Relaxed structures: amorphous SiO2/HfO2 with an oxide layer of 75% Bi and 25% Sn

Each slab has the added oxide between SiO2 below and HfO2 above. Learned potentials melted, quenched and relaxed it. DFT then relaxed only its middle, for up to 12 steps.

A slab (Bi6Hf24O109Si24Sn2), relaxed in r2SCAN:
165
Lattice="10.5 0 0 0 10.5 0 0 0 30" pbc="T T F"
O 1.223 1.496 5.501
O 0.797 4.043 5.494
O 8.543 4.627 5.47
O 10.306 6.548 5.492
O 5.775 4.204 5.731
O 3.434 2.932 5.786
O 0.224 9.252 5.83
Si 10.056 5 5.975
Si 1.808 2.898 6.11
Si 1.114 0.074 6.283
Si 7.151 4.893 6.294
O 6.842 6.506 6.326
O 2.092 7.518 6.322
O 2.669 10.062 6.336
Si 0.482 7.724 6.374
O 4.549 8.046 6.632
Si 4.738 3.371 6.688
Si 3.081 8.616 6.97
Si 5.918 7.465 7.263
O 5.706 2.26 7.459
O 10.038 4.964 7.606
O 0.391 0.531 7.651
O 1.788 3.089 7.748
O 7.397 4.171 7.741
O 6.677 8.809 7.745
O 8.363 1.619 7.836
O 4.088 4.281 7.885
O 0.072 7.45 7.95
Si 7.131 2.637 8.226
Si 9.507 0.617 8.458
O 2.691 8.867 8.536
Si 2.647 4.184 8.62
O 1.87 5.605 8.61
Si 0.286 5.98 8.63
O 5.611 6.534 8.556
O 8.942 9.605 8.563
Si 7.537 9.067 9.091
O 7.117 2.783 9.825
O 9.947 0.943 9.959
O 7.399 7.754 10.021
O 6.724 10.193 10.007
O 10.098 5.914 10.059
Si 5.934 6.972 10.073
Si 3.314 8.824 10.054
O 2.804 3.894 10.232
O 4.028 10.292 10.214
O 4.599 7.837 10.4
O 9.875 3.324 10.811
Si 5.44 0.028 10.98
O 2.106 8.439 11.047
O 6.276 5.779 11.072
Si 9.791 1.779 11.299
Si 10.047 4.84 11.27
Si 6.965 2.413 11.39
O 5.61 1.563 11.462
Si 2.562 4.399 11.775
O 8.293 1.593 11.906
O 0.996 4.931 11.963
O 8.822 5.383 12.155
O 3.424 5.727 12.218
O 0.474 1.347 12.293
Si 7.182 5.286 12.33
O 6.838 3.688 12.37
Bi 0.55 7.918 12.351
O 5.369 9.739 12.397
O 2.826 3.233 12.842
O 2.811 10.486 12.836
Si 1.345 0.461 13.368
Si 4.108 9.67 13.432
Si 3.212 6.609 13.591
O 3.879 8.067 13.567
O 6.811 6.028 13.676
O 0.523 9.575 13.652
O 1.612 6.848 13.799
O 1.418 1.292 14.747
Bi 2.188 3.285 14.871
O 3.77 5.728 14.862
O 4.406 10.309 14.856
Bi 5.772 4.762 15.201
O 3.978 2.629 15.573
O 6.683 1.96 15.963
O 10.016 7.598 16.046
O 5.771 6.899 16.13
Bi 7.488 8.323 16.223
Hf 4.997 1.044 16.282
Bi 0.767 9.286 16.523
O 2.148 7.514 16.636
Sn 0.583 6.098 16.768
O 6.112 9.829 16.808
O 9.038 10.03 16.801
Bi 8.521 1.752 16.956
O 9.74 4.638 17.045
Hf 3.983 6.668 17.043
O 2.296 5.021 17.091
O 5.134 4.721 17.242
O 4.558 0.84 18.323
O 4.368 8.29 18.352
O 7.562 8.433 18.504
O 10.396 0.925 18.564
O 7.619 3.254 18.588
O 0.357 8.724 18.576
O 7.534 0.631 18.725
O 0.486 6.071 18.821
Hf 5.781 9.682 18.836
O 7.506 5.735 18.865
O 3.993 5.934 18.967
Hf 9.204 9.782 19.025
Hf 5.797 4.537 19.121
Hf 9.277 4.562 19.097
Hf 2.264 4.702 19.108
O 0.744 3.469 19.286
O 3.668 3.371 19.352
Sn 4.141 1.69 20.246
Hf 0.388 1.78 20.267
Hf 7.542 1.937 20.31
Hf 7.54 7.144 20.314
Hf 0.602 7.438 20.341
Hf 4.026 7.396 20.366
O 5.837 2.989 20.451
O 9.192 3.059 20.542
O 2.334 8.384 20.492
O 5.845 8.366 20.474
O 9.23 8.356 20.52
O 5.704 0.439 20.689
O 2.28 0.999 20.659
O 9.221 0.495 20.783
O 2.191 5.819 20.803
O 5.782 5.808 20.774
O 9.264 5.814 20.759
O 0.5 1.72 22.426
O 4.007 1.716 22.421
O 7.512 1.717 22.421
O 0.51 6.972 22.435
O 4.016 6.971 22.427
O 7.511 6.97 22.43
O 0.507 4.446 22.624
O 4.011 4.443 22.612
O 7.51 4.442 22.621
O 0.505 9.691 22.627
O 4.006 9.691 22.62
O 7.51 9.689 22.622
Hf 2.256 0.308 22.91
Hf 5.759 0.305 22.904
Hf 9.256 0.309 22.91
Hf 2.261 5.562 22.911
Hf 5.76 5.56 22.909
Hf 9.258 5.561 22.916
Hf 0.506 2.973 24.011
Hf 4.008 2.973 24.003
Hf 7.507 2.969 24.007
Hf 0.507 8.225 24.02
Hf 4.009 8.222 24.013
Hf 7.508 8.222 24.017
O 2.256 1.681 24.377
O 5.759 1.677 24.373
O 9.254 1.678 24.384
O 2.261 4.122 24.433
O 5.755 4.119 24.433
O 9.256 4.12 24.441
O 2.266 6.93 24.385
O 5.759 6.927 24.386
O 9.257 6.929 24.392
O 2.257 9.373 24.441
O 5.758 9.371 24.437
O 9.256 9.373 24.445

A slab (Bi6Hf24O109Si24Sn2), relaxed in r2SCAN:
165
Lattice="10.5 0 0 0 10.5 0 0 0 30" pbc="T T F"
O 4.267 8.167 5.432
O 5.078 5.465 5.486
O 4.216 2.88 5.561
O 3.462 0.288 5.675
O 9.48 2.924 5.873
O 6.843 3.628 5.925
O 1.594 2.156 5.955
Si 5.203 6.975 6.112
O 1.657 8.867 6.071
Si 3.172 1.799 6.232
Si 5.261 3.991 6.186
O 6.788 7.422 6.214
Si 3.259 9.254 6.183
O 10.28 0.239 6.308
O 8.656 5.58 6.395
O 9.494 8.159 6.444
Si 0.085 1.847 6.504
Si 8.335 3.964 6.499
Si 0.212 9.227 6.795
Si 8.275 7.118 6.876
O 4.516 6.729 7.551
O 3.427 1.845 7.843
O 4.916 3.97 7.798
O 3.715 9.208 7.753
O 0.013 2.103 8.105
O 8.313 3.641 8.08
O 0.502 9.185 8.413
O 8.092 7.309 8.496
Si 3.869 7.798 8.551
Si 4.4 2.756 8.771
Si 9.313 2.744 8.973
O 2.362 7.375 8.979
O 5.733 1.923 9.166
Si 1.182 8.29 9.522
O 8.726 1.378 9.665
Si 8.893 7.497 9.897
O 4.745 7.888 9.928
O 3.704 3.535 10.046
O 9.824 3.867 10.045
O 0.017 7.301 10.049
O 8.679 9.043 10.321
O 1.803 9.473 10.385
Si 8.533 0.126 10.694
Si 5.634 1.109 10.655
O 8.371 6.212 10.745
O 4.185 0.34 10.759
O 6.913 0.163 10.915
Si 8.952 4.732 11.118
O 3.451 6.092 11.319
O 7.699 3.711 11.408
Si 3.755 4.476 11.409
Si 2.912 10.033 11.403
Si 4.347 7.46 11.467
O 9.649 0.37 11.872
O 5.678 2.104 11.938
O 5.302 4.623 11.869
O 3.439 8.663 12.083
O 1.962 0.454 12.32
Si 6.362 3.521 12.316
O 2.809 3.765 12.511
O 9.758 4.882 12.496
O 5.622 7.447 12.5
Si 0.444 0.244 12.906
O 0.391 9.372 13.761
O 7.023 9.387 13.798
O 0.341 1.534 13.912
Bi 9.06 3.468 13.929
O 6.811 3.634 13.866
Si 5.878 8.169 13.956
Si 2.88 3.596 14.156
Bi 9.908 7.411 14.184
O 3.235 2.061 14.569
O 3.966 4.718 14.605
O 4.516 8.769 14.567
O 1.428 3.952 14.817
O 8.566 0.823 15.139
O 6.514 7.138 15.066
Si 7.827 9.9 15.143
O 9.243 5.146 15.155
O 0.85 6.82 15.563
O 8.873 8.702 15.622
Bi 4.816 1.199 15.654
Bi 0.082 0.992 15.914
Bi 5.541 4.855 15.94
Bi 3.135 8.189 16.089
Sn 0.415 4.908 16.196
O 6.758 9.816 16.373
O 10.089 2.924 16.731
O 4.648 2.959 16.847
O 4.33 6.515 16.817
O 3.829 10.166 16.841
Sn 7.123 7.932 16.94
O 8.235 6.398 17.288
O 0.496 5.202 18.137
O 5.685 8.148 18.427
O 0.351 1.041 18.629
O 5.574 1.192 18.64
O 5.684 4.775 18.568
O 3.094 8.203 18.649
O 8.351 1.145 18.69
O 3.144 4.712 18.733
O 0.24 8.292 18.669
O 8.226 8.508 18.684
O 3.086 1.312 18.763
Hf 9.546 2.808 18.855
Hf 4.406 2.978 18.933
O 8.579 4.574 18.928
Hf 4.371 6.423 18.944
Hf 9.503 6.552 18.869
Hf 4.295 10.079 18.911
Hf 9.656 9.976 19.21
O 0.581 3.09 20.114
Hf 6.932 1.21 20.189
Hf 1.728 1.258 20.204
Hf 7.003 4.71 20.183
Hf 1.747 4.78 20.174
Hf 1.684 8.19 20.185
Hf 6.895 8.242 20.253
O 5.84 2.999 20.394
O 0.562 6.423 20.38
O 5.81 6.493 20.416
O 5.771 9.914 20.388
O 3.091 6.503 20.63
O 8.336 6.57 20.578
O 0.574 9.957 20.605
O 3.072 9.982 20.59
O 8.346 2.828 20.658
O 3.069 2.991 20.675
O 8.311 9.985 20.728
O 1.929 1.227 22.321
O 7.179 1.224 22.322
O 1.929 4.725 22.323
O 7.177 4.726 22.323
O 1.929 8.226 22.32
O 7.179 8.222 22.32
O 4.457 1.226 22.522
O 9.709 1.223 22.521
O 4.457 4.729 22.521
O 9.707 4.72 22.522
O 4.458 8.226 22.519
O 9.708 8.223 22.519
Hf 3.347 2.977 22.806
Hf 8.596 2.971 22.807
Hf 3.346 6.477 22.806
Hf 8.597 6.472 22.806
Hf 3.346 9.975 22.806
Hf 8.597 9.974 22.806
Hf 0.685 1.221 23.909
Hf 5.932 1.224 23.908
Hf 0.683 4.72 23.909
Hf 5.932 4.726 23.91
Hf 0.682 8.222 23.907
Hf 5.934 8.224 23.908
O 1.98 2.973 24.279
O 4.787 2.978 24.334
O 7.227 2.973 24.278
O 10.039 2.971 24.334
O 1.981 6.476 24.28
O 4.789 6.478 24.333
O 7.231 6.477 24.28
O 10.04 6.472 24.331
O 1.98 9.973 24.279
O 4.788 9.974 24.333
O 7.229 9.977 24.278
O 10.039 9.972 24.333

A slab (Bi6Hf24O109Si24Sn2), relaxed in r2SCAN:
165
Lattice="10.5 0 0 0 10.5 0 0 0 30" pbc="T T F"
O 6.141 0.869 5.39
O 4.824 8.987 5.511
O 6.362 3.542 5.617
O 5.346 5.989 5.568
O 8.602 1.873 5.677
O 3.577 0.885 6.01
Si 7.016 2.098 6.017
Si 4.957 0.007 6.118
O 10.083 3.88 6.14
O 0.947 1.643 6.151
O 1.465 5.712 6.244
O 9.335 6.486 6.201
Si 5.143 7.518 6.178
Si 9.977 2.309 6.486
Si 5.979 4.816 6.546
Si 10.425 5.354 6.696
O 6.708 7.78 6.658
Si 2.174 0.802 6.831
O 1.809 9.721 6.803
O 3.753 7.246 7.041
Si 7.979 6.825 7.076
O 7.331 5.355 7.266
Si 2.366 6.455 7.395
O 6.782 2.084 7.63
O 5.356 10.391 7.716
O 5.014 4.557 7.827
O 1.222 7.476 7.94
O 9.706 1.882 8.032
Si 1.21 9.049 8.15
O 10.347 5.186 8.312
O 2.41 1.189 8.427
O 8.545 7.534 8.396
O 10.334 9.829 8.425
Si 6.513 0.741 8.487
O 2.702 5.34 8.522
O 7.905 10.429 8.505
Si 9.359 0.531 8.867
Si 4.13 4.897 9.143
O 2.169 9.347 9.455
Si 2.518 0.394 9.834
O 6.204 1.297 9.94
Si 10.059 5.183 9.925
O 4.822 6.1 9.908
Si 8.262 7.455 9.985
O 3.906 3.688 10.225
O 8.648 5.916 10.307
O 9.461 0.844 10.44
O 6.82 7.912 10.471
O 3.956 0.304 10.55
O 9.903 3.713 10.589
Bi 4.784 8.019 10.551
O 9.315 8.448 10.721
O 0.696 5.968 10.833
O 1.551 1.063 10.91
Si 5.307 0.908 11.189
Si 0.094 0.883 11.598
Si 4.203 3.647 11.835
O 6.043 10.276 12.048
O 4.994 2.206 12.078
Si 9.563 3.502 12.204
Si 9.59 8.711 12.293
O 5.056 4.9 12.379
O 0.092 9.982 12.402
Si 0.579 6.059 12.485
O 10.379 2.115 12.593
O 8.044 3.376 12.592
O 4.474 7.621 12.64
O 3.011 3.591 12.932
O 10.226 7.383 12.927
O 10.295 4.736 12.994
O 8.218 9.074 13.073
O 2.001 6.177 13.206
Si 6.956 10.022 13.409
Hf 3.83 5.742 13.74
O 3.442 9.901 13.869
Si 4.398 8.659 13.975
O 7.352 0.875 14.13
Bi 2.768 1.629 14.206
Bi 6.519 2.829 14.174
O 5.963 9.096 14.31
O 4.195 7.409 15.024
O 4.584 1.957 15.155
O 4.618 4.809 15.31
Bi 6.462 6.902 15.735
O 2.314 2.708 16.03
O 6.621 2.976 16.348
O 9.796 2.573 16.728
Hf 4.313 3.421 16.773
O 9.911 5.109 17.111
O 7.053 5.483 17.199
O 6.249 8.244 17.183
Hf 0.961 3.58 17.252
Sn 8.228 3.707 17.291
O 2.71 4.755 17.416
Bi 6.255 10.26 17.897
O 4.22 1.966 18.466
O 5.071 4.32 18.517
O 8.297 9.672 18.458
O 4.216 9.629 18.585
Bi 9.791 0.629 18.74
O 7.867 2.141 18.651
O 1.438 2.169 18.669
O 1.246 9.914 18.733
O 1.154 7.148 18.771
Sn 9.867 6.102 18.91
O 8.14 7.129 18.926
O 4.569 6.856 18.995
Hf 2.792 5.87 19.113
Hf 2.873 0.488 19.157
Hf 6.409 5.839 19.195
O 0.752 4.624 19.276
O 8.424 4.619 19.266
O 6.304 9.582 20.033
Hf 4.709 3.111 20.204
Hf 4.568 8.456 20.316
Hf 1.108 8.56 20.346
Hf 8.1 8.585 20.298
Hf 7.887 3.036 20.443
O 3.029 4.347 20.408
Hf 1.303 3.127 20.457
O 9.846 9.695 20.537
O 6.314 4.411 20.64
O 2.874 9.668 20.718
O 2.909 1.826 20.817
O 9.881 2.234 20.75
O 2.776 7.14 20.824
O 9.94 7.087 20.785
O 6.369 7.191 20.834
O 6.27 1.869 20.852
O 1.11 3.06 22.497
O 4.603 3.063 22.495
O 8.111 3.06 22.494
O 1.108 8.309 22.492
O 4.603 8.312 22.492
O 8.111 8.31 22.489
O 1.113 0.533 22.687
O 4.611 0.537 22.686
O 8.113 0.535 22.688
O 1.114 5.782 22.688
O 4.611 5.786 22.687
O 8.113 5.784 22.681
Hf 2.861 1.654 22.98
Hf 6.363 1.652 22.978
Hf 9.863 1.651 22.979
Hf 2.861 6.903 22.978
Hf 6.363 6.902 22.973
Hf 9.864 6.901 22.975
Hf 1.113 4.316 24.081
Hf 4.611 4.319 24.078
Hf 8.114 4.318 24.075
Hf 1.111 9.565 24.077
Hf 4.611 9.569 24.076
Hf 8.112 9.564 24.075
O 6.361 3.027 24.446
O 9.862 3.024 24.45
O 2.859 8.276 24.448
O 6.362 8.276 24.441
O 9.861 8.273 24.444
O 2.863 0.218 24.506
O 6.362 0.216 24.505
O 9.863 0.215 24.506
O 2.861 3.027 24.451
O 2.864 5.469 24.508
O 6.365 5.468 24.502
O 9.861 5.467 24.504

A slab (Bi6Hf24O109Si24Sn2), relaxed in r2SCAN:
165
Lattice="10.5 0 0 0 10.5 0 0 0 30" pbc="T T F"
O 1.266 4.502 5.43
O 0.423 7.21 5.539
O 9.204 5.132 5.607
O 2.024 1.841 5.756
O 6.231 4.824 5.795
O 1.295 9.807 5.824
O 7.524 7.031 5.864
O 6.347 9.361 5.945
Si 0.225 5.643 5.995
O 9.134 9.117 5.979
O 3.734 3.728 6.139
Si 7.704 5.474 6.202
Si 2.143 3.384 6.259
Si 0.193 8.676 6.264
O 3.873 10.435 6.347
Si 7.675 8.526 6.426
Si 2.305 0.413 6.489
Si 4.957 4.532 6.824
Si 5.14 9.681 7.021
O 4.251 5.845 7.462
O 0.579 5.734 7.589
O 1.551 3.405 7.801
O 7.866 5.01 7.75
O 4.654 8.32 7.76
O 0.396 8.59 7.855
O 5.615 3.677 8.041
O 2.048 0.667 8.073
O 7.579 8.41 8.051
O 5.914 10.472 8.222
O 7.849 2.363 8.49
Si 4.088 7.032 8.55
Si 7.139 3.821 8.57
Si 1.022 4.642 8.713
O 2.556 7.418 8.9
Si 7.001 9.549 9.045
O 10.322 1.338 9.193
Si 1.189 8.236 9.203
Si 1.28 0.687 9.464
Si 8.756 1.511 9.536
O 8.176 0.015 9.576
O 2.296 4.876 9.748
O 4.989 6.501 9.749
O 10.273 4.733 9.787
O 1.296 9.65 10.013
O 6.891 4.46 10.056
O 0.39 7.226 10.148
O 6.58 8.699 10.377
O 2.08 1.552 10.543
Si 5.686 5.366 10.698
O 8.537 6.88 10.675
Si 9.903 5.987 10.886
O 8.602 2.173 10.974
O 4.495 4.361 11.128
Si 2.926 4.816 11.256
Si 7.284 7.596 11.402
O 6.292 6.359 11.835
Si 2.581 2.009 11.997
O 9.048 4.679 11.971
O 2.127 3.614 12.116
O 4.146 1.858 12.234
Si 8.355 3.215 12.189
O 2.983 6.096 12.185
O 0.264 6.214 12.322
Bi 1.742 7.789 12.546
O 6.82 3.189 12.624
O 7.671 8.377 12.76
Bi 8.797 10.159 12.917
O 1.769 1.224 13.163
O 9.345 2.644 13.385
O 10.499 9.123 13.44
Hf 5.387 2.343 13.737
Bi 0.053 4.331 13.765
O 6.446 0.785 14.192
O 1.772 7.506 14.615
Si 2.11 1.433 14.761
O 3.672 1.883 14.969
O 8.553 10.033 14.991
O 1.348 2.826 15.235
O 5.767 3.656 15.243
Bi 6.101 7.367 15.348
Si 7.106 0.079 15.506
Bi 0.442 8.87 15.524
O 1.612 0.167 15.608
O 6.146 9.412 16.044
O 8.909 3.934 16.119
O 7.891 6.879 16.286
Bi 2.924 3.955 16.422
O 7.485 1.297 16.6
O 0.924 4.979 16.639
Sn 6.998 3.443 16.717
O 4.755 6.399 16.659
Si 10.142 4.125 17.154
O 10.433 2.781 18.015
O 2.807 2.516 18.15
O 5.774 2.686 18.149
O 6.986 4.873 18.161
Hf 8.187 6.786 18.226
O 10.146 7.6 18.218
O 8.154 9.103 18.342
O 10.096 0.107 18.39
O 9.692 5.097 18.439
O 2.733 7.658 18.392
Hf 8.088 0.616 18.524
O 2.869 5.098 18.474
O 2.82 10.492 18.477
Hf 4.471 6.569 18.634
O 6.312 7.379 18.587
O 6.144 0.022 18.749
Sn 1.196 1.193 18.782
Hf 1.154 6.461 18.834
Hf 4.509 1.144 18.906
O 8.161 2.478 19.559
Hf 6.397 3.814 19.9
Hf 9.819 8.967 19.905
Hf 9.748 3.706 20.041
Hf 2.85 3.754 20.022
Hf 6.552 8.848 19.978
Hf 2.818 9.041 20.009
O 4.572 7.99 20.143
O 4.758 5.145 20.237
O 1.137 2.578 20.25
O 4.526 2.609 20.284
O 8.264 7.665 20.287
O 1.082 7.815 20.303
O 1.068 5.091 20.384
O 1.094 10.355 20.441
O 8.101 4.878 20.512
O 8.178 10.357 20.488
O 4.372 10.473 20.524
O 6.357 3.944 22.104
O 9.853 3.947 22.101
O 2.853 3.952 22.101
O 2.848 9.198 22.101
O 6.355 9.195 22.106
O 9.845 9.198 22.104
O 2.854 1.222 22.303
O 6.354 1.219 22.309
O 9.852 1.223 22.305
O 2.852 6.475 22.287
O 6.351 6.469 22.294
O 9.849 6.472 22.291
Hf 1.101 0.108 22.59
Hf 4.601 0.108 22.597
Hf 8.102 0.105 22.598
Hf 1.1 5.357 22.579
Hf 4.599 5.355 22.585
Hf 8.101 5.353 22.585
Hf 2.854 2.694 23.687
Hf 6.355 2.69 23.691
Hf 9.855 2.693 23.689
Hf 2.85 7.939 23.68
Hf 6.352 7.936 23.685
Hf 9.85 7.937 23.683
O 1.105 1.542 24.118
O 4.603 1.542 24.123
O 8.105 1.54 24.126
O 1.103 3.983 24.052
O 4.601 3.982 24.057
O 8.105 3.981 24.059
O 1.101 6.787 24.107
O 4.598 6.787 24.111
O 8.1 6.784 24.111
O 1.097 9.227 24.055
O 4.596 9.226 24.059
O 8.099 9.225 24.064

A slab (Bi6Hf24O109Si24Sn2), relaxed in r2SCAN:
165
Lattice="10.5 0 0 0 10.5 0 0 0 30" pbc="T T F"
O 4.432 2.27 5.398
O 1.666 3.479 5.515
O 6.175 0.134 5.683
O 9.395 3.806 5.742
O 7.003 2.709 5.816
Si 5.783 1.675 6.125
Si 3.135 2.977 6.131
O 8.606 9.774 6.067
O 6.801 7.912 6.34
O 7.207 5.324 6.358
O 0.163 8.031 6.39
Si 0.353 3.848 6.466
Si 7.929 3.869 6.469
Si 7.053 9.508 6.51
O 0.58 0.2 6.623
O 3.737 4.37 6.696
O 2.503 6.864 6.843
Si 10.016 9.482 6.806
O 2.725 1.775 7.136
O 0.433 5.36 7.083
Si 6.63 6.561 7.245
Si 0.928 6.899 7.296
Si 3.577 5.791 7.442
O 5.041 6.431 7.534
Si 1.262 1.297 7.626
O 0.365 2.667 7.613
O 5.627 1.62 7.76
O 8.175 3.65 8.055
O 6.676 9.743 8.082
O 9.646 9.429 8.375
O 7.392 6.573 8.69
Si 6.426 0.661 8.817
O 2.892 5.455 8.873
O 0.65 7.372 8.851
O 1.536 0.612 9.055
O 7.923 1.244 9.08
Si 8.124 2.803 9.41
Si 10.208 8.509 9.564
O 5.745 0.345 10.243
Si 8.052 6.621 10.154
O 6.812 3.315 10.278
O 9.442 2.933 10.367
O 9.073 5.406 10.375
O 8.938 7.942 10.36
Si 1.624 0.023 10.525
Si 3.076 5.61 10.468
O 2.954 9.655 10.613
O 0.411 9.445 10.689
O 2.436 7.039 10.868
O 4.596 5.585 11.065
O 4.813 8.109 11.146
O 2.316 4.386 11.194
Si 9.34 4.195 11.396
O 6.998 6.564 11.357
Si 3.235 8.33 11.457
O 1.636 1.119 11.688
Si 5.477 6.773 11.752
Si 6.039 0.237 11.854
Si 6.783 3.092 11.906
O 7.025 1.512 12.183
O 8.107 3.902 12.412
O 0.038 4.496 12.385
O 6.741 9.416 12.473
O 4.602 0.563 12.563
Si 1.627 4.454 12.665
O 5.557 3.646 12.769
O 2.882 8.393 13.03
Si 1.446 1.487 13.251
O 5.353 6.91 13.406
O 1.88 3.048 13.453
O 2.001 5.733 13.54
Bi 9.437 9.582 13.45
O 10.472 1.111 13.715
Si 4.245 0.496 14.149
O 2.549 0.714 14.276
Sn 3.454 6.934 14.286
O 8.339 7.659 14.326
Sn 6.511 8.647 14.443
Hf 5.329 3.69 14.726
O 4.737 9.579 14.72
O 7.837 10.231 14.696
O 4.817 1.771 14.949
Bi 8.864 3.531 15.142
O 3.988 5.067 15.099
O 6.966 4.438 15.376
O 10.27 9.383 15.448
O 7.814 1.974 15.983
O 2.853 7.272 16.093
Bi 9.372 7.5 16.23
O 6.269 7.932 16.271
Hf 8.845 0.337 16.422
Hf 1.916 1.049 16.497
O 10.48 1.499 16.503
Bi 2.347 5.056 16.715
O 2.767 2.771 16.834
O 9.772 4.073 16.934
O 2.728 9.891 17.011
O 8.42 9.02 17.333
Hf 2.922 8.182 18.05
O 3.908 4.764 18.162
Hf 6.721 7.96 18.218
O 8.055 6.513 18.265
O 1.544 6.742 18.321
O 8.636 1.164 18.351
Hf 10.111 2.761 18.407
O 1.426 1.426 18.544
Bi 6.664 2.903 18.571
O 4.73 7.467 18.581
O 4.705 1.895 18.664
O 1.125 4.023 18.965
Hf 2.999 2.947 19.051
O 8.701 3.791 19.425
O 6.907 9.574 19.416
O 2.563 9.403 19.602
O 6.249 4.494 19.892
Bi 4.842 0.174 19.983
Hf 4.652 5.774 19.997
O 10.073 9.554 19.959
Hf 8.475 0.171 20.119
Hf 8.16 5.631 20.051
Hf 1.405 5.712 20.105
Hf 1.196 0.191 20.175
O 6.652 1.529 20.453
O 10.063 1.638 20.533
O 3.14 4.364 20.491
O 10.028 6.405 20.519
O 6.518 6.904 20.499
O 2.959 1.536 20.607
O 2.999 6.906 20.593
O 1.285 0.425 22.213
O 4.786 0.429 22.213
O 8.292 0.424 22.214
O 1.284 5.675 22.214
O 4.782 5.677 22.212
O 8.292 5.676 22.214
O 1.284 2.953 22.41
O 4.781 2.956 22.406
O 8.282 2.953 22.411
O 1.281 8.203 22.413
O 4.78 8.204 22.41
O 8.278 8.202 22.412
Hf 3.032 1.841 22.697
Hf 6.53 1.843 22.698
Hf 10.033 1.84 22.697
Hf 3.03 7.092 22.699
Hf 6.529 7.092 22.7
Hf 10.03 7.09 22.7
Hf 1.284 4.426 23.798
Hf 4.781 4.427 23.797
Hf 8.285 4.427 23.798
Hf 1.282 9.677 23.799
Hf 4.781 9.678 23.798
Hf 8.282 9.676 23.799
O 3.031 0.472 24.17
O 6.533 0.472 24.168
O 10.033 0.47 24.171
O 3.034 3.281 24.223
O 6.53 3.282 24.223
O 10.033 3.28 24.221
O 3.031 5.723 24.171
O 6.533 5.721 24.169
O 10.034 5.721 24.173
O 3.032 8.532 24.224
O 6.527 8.53 24.226
O 10.029 8.53 24.223
